Relaxed surfaces of YPt6B2 (R-3m)

Miller indices refer to the conventional cell with roughly a = 5.5 Å, c = 15.4 Å. A slab's termination, or an adsorbate's site, needn't be the most stable one. Unless it was free, the lattice is the bulk crystal's, which may come from another functional.

A (0001) slab (4 B, 12 Pt and 2 Y atoms), relaxed in RPBE:
18
Lattice="5.6306 0 0 -2.8153 4.8763 0 0 0 23.399" pbc="T T F"
Pt 2.815 0.001 7.592
Pt 1.408 2.438 7.592
Pt 4.223 2.438 7.592
B 2.815 1.625 9.045
B 0 3.251 9.041
Y 0 0 9.099
Pt -1.4 2.443 10.54
Pt 1.4 2.443 10.54
Pt 0 4.867 10.54
Pt 1.4 0.808 12.859
Pt 4.231 0.808 12.859
Pt 2.815 3.26 12.859
Y 0 3.251 14.3
B 0 0 14.358
B 2.815 1.625 14.354
Pt 1.408 0.813 15.807
Pt 4.223 0.813 15.807
Pt 2.815 3.25 15.807

A (0001) slab with C added as an adsorbate (4 B, 1 C, 12 Pt and 2 Y atoms), relaxed in RPBE with the first 9 atoms held:
19
Lattice="5.6306 0 0 -2.8153 4.8763 0 0 0 23.399" pbc="T T F"
Pt 2.815 0.001 6.342
Pt 1.408 2.438 6.342
Pt 4.223 2.438 6.342
Y 0 0 7.849
B 2.815 1.625 7.795
B 0 3.251 7.791
Pt -1.4 2.443 9.29
Pt 1.4 2.443 9.29
Pt 0 4.867 9.29
Pt 1.405 0.811 11.629
Pt 4.234 0.811 11.629
Pt 2.82 3.262 11.629
B 0.006 0.003 13.026
B 2.821 1.628 13.017
Y 0.007 3.255 13.046
Pt 1.434 0.828 14.653
Pt 4.219 0.827 14.651
Pt 2.826 3.24 14.651
C 0.01 0.006 15.768

A (0001) slab with CH3 added as an adsorbate (4 B, 1 C, 3 H, 12 Pt and 2 Y atoms), relaxed in RPBE with the first 9 atoms held:
22
Lattice="5.6306 0 0 -2.8153 4.8763 0 0 0 23.399" pbc="T T F"
Pt 2.815 0.001 6.342
Pt 1.408 2.438 6.342
Pt 4.223 2.438 6.342
Y 0 0 7.849
B 2.815 1.625 7.795
B 0 3.251 7.791
Pt -1.4 2.443 9.29
Pt 1.4 2.443 9.29
Pt 0 4.867 9.29
Pt 0.156 1.539 11.601
Pt 1.561 3.975 11.601
Pt 2.985 1.531 11.744
B 4.442 0.687 13.126
B 1.544 2.361 13.12
Y -1.264 3.982 13.058
Pt 0.176 1.528 14.556
Pt 2.992 1.527 14.604
Pt 1.582 3.962 14.557
C 3.002 1.515 16.72
H 2.774 0.499 17.068
H 3.993 1.815 17.082
H 2.248 2.211 17.104

A (0001) slab (4 B, 12 Pt and 2 Y atoms), relaxed in RPBE with the first 9 atoms held:
18
Lattice="5.6306 0 0 -2.8153 4.8763 0 0 0 23.399" pbc="T T F"
Pt 2.815 0.001 6.342
Pt 1.408 2.438 6.342
Pt 4.223 2.438 6.342
Y 0 0 7.849
B 2.815 1.625 7.795
B 0 3.251 7.791
Pt -1.4 2.443 9.29
Pt 1.4 2.443 9.29
Pt 0 4.867 9.29
Pt 0.108 1.566 11.646
Pt 1.514 4 11.646
Pt 2.933 1.558 11.656
Y -1.3 4.002 13.128
B 4.366 0.73 13.165
B 1.519 2.374 13.16
Pt 0.131 1.551 14.619
Pt 2.941 1.553 14.589
Pt 1.537 3.988 14.619
